Relaxed crystal structures

PtTcCl6 (C2/m), relaxed in r2SCAN+rVV10:
{"group": "C2/m", "cell": {"a": 6.458, "b": 10.191, "c": 6.784, "beta": 120.74}, "sites": [["Tc", "2a", 0, 0, 0], ["Pt", "2c", 0, 0, 0.5], ["Cl", "8j", -0.0078, 0.1607, 0.2552], ["Cl", "4i", 0.415, 0, 0.2094]]}

PtTcCl6 (P-1), relaxed in r2SCAN+rVV10:
{"group": "P-1", "cell": {"a": 6.372, "b": 5.4, "c": 6.781, "alpha": 68.41, "beta": 63.7, "gamma": 92.34}, "sites": [["Tc", "1a", 0, 0, 0], ["Pt", "1e", 0.5, 0.5, 0], ["Cl", "2i", 0.3763, -0.1263, -0.1747], ["Cl", "2i", 0.132, 0.1987, 0.2003], ["Cl", "2i", -0.1873, -0.387, 0.3628]]}

KTcCl6 (I-4), relaxed in r2SCAN+rVV10:
{"group": "I-4", "cell": {"a": 6.381, "c": 10.576}, "sites": [["K", "2c", 0, 0.5, 0.25], ["Tc", "2a", 0, 0, 0], ["Cl", "4e", 0, 0, 0.2221], ["Cl", "8g", 0.3101, 0.1862, 0.0049]]}

BaTcCl6 (I-4), relaxed in r2SCAN+rVV10:
{"group": "I-4", "cell": {"a": 6.644, "c": 9.959}, "sites": [["Ba", "2c", 0, 0.5, 0.25], ["Tc", "2a", 0, 0, 0], ["Cl", "4e", 0, 0, 0.2374], ["Cl", "8g", 0.2931, 0.1984, 0.0049]]}

TiTcI2Cl6 (Cmmm), relaxed in r2SCAN+rVV10:
{"group": "Cmmm", "cell": {"a": 8.773, "b": 9.08, "c": 7.092}, "sites": [["Tc", "2a", 0, 0, 0], ["Ti", "2d", 0, 0, 0.5], ["Cl", "8o", 0.1881, 0, 0.2489], ["I", "4i", 0, 0.2917, 0], ["Cl", "4j", 0, 0.2472, 0.5]]}

CdTcI2Cl4 (P-1), relaxed in r2SCAN+rVV10:
{"group": "P-1", "cell": {"a": 6.963, "b": 7.02, "c": 7.189, "alpha": 55.95, "beta": 56.08, "gamma": 52.48}, "sites": [["Tc", "1a", 0, 0, 0], ["Cd", "1h", 0.5, 0.5, 0.5], ["Cl", "2i", 0.3719, -0.1997, 0.0926], ["Cl", "2i", -0.2563, 0.0986, 0.359], ["I", "2i", 0.0265, 0.4542, -0.2394]]}

PbTcI2Cl4 (P-1), relaxed in r2SCAN+rVV10:
{"group": "P-1", "cell": {"a": 7.216, "b": 6.985, "c": 7.648, "alpha": 55.97, "beta": 57.47, "gamma": 51.63}, "sites": [["Tc", "1a", 0, 0, 0], ["Pb", "1h", 0.5, 0.5, 0.5], ["Cl", "2i", 0.3221, -0.1394, 0.116], ["Cl", "2i", -0.2934, 0.1158, 0.3186], ["I", "2i", -0.0294, 0.4838, -0.2271]]}

PdTcCl6 (P-1), relaxed in r2SCAN+rVV10:
{"group": "P-1", "cell": {"a": 6.249, "b": 5.678, "c": 6.825, "alpha": 64.75, "beta": 59.01, "gamma": 90.41}, "sites": [["Tc", "1a", 0, 0, 0], ["Pd", "1e", 0.5, 0.5, 0], ["Cl", "2i", 0.4142, -0.0896, -0.1737], ["Cl", "2i", 0.0946, 0.2373, 0.1757], ["Cl", "2i", -0.1999, -0.3838, 0.4085]]}

CdTcI2Cl4 (P-1), relaxed in HSE06+D3:
{"group": "P-1", "cell": {"a": 6.907, "b": 6.952, "c": 7.229, "alpha": 55.41, "beta": 55.56, "gamma": 52.58}, "sites": [["Tc", "1a", 0, 0, 0], ["Cd", "1h", 0.5, 0.5, 0.5], ["Cl", "2i", 0.3734, -0.1974, 0.086], ["Cl", "2i", -0.2541, 0.0941, 0.3567], ["I", "2i", 0.0242, 0.4606, -0.2419]]}
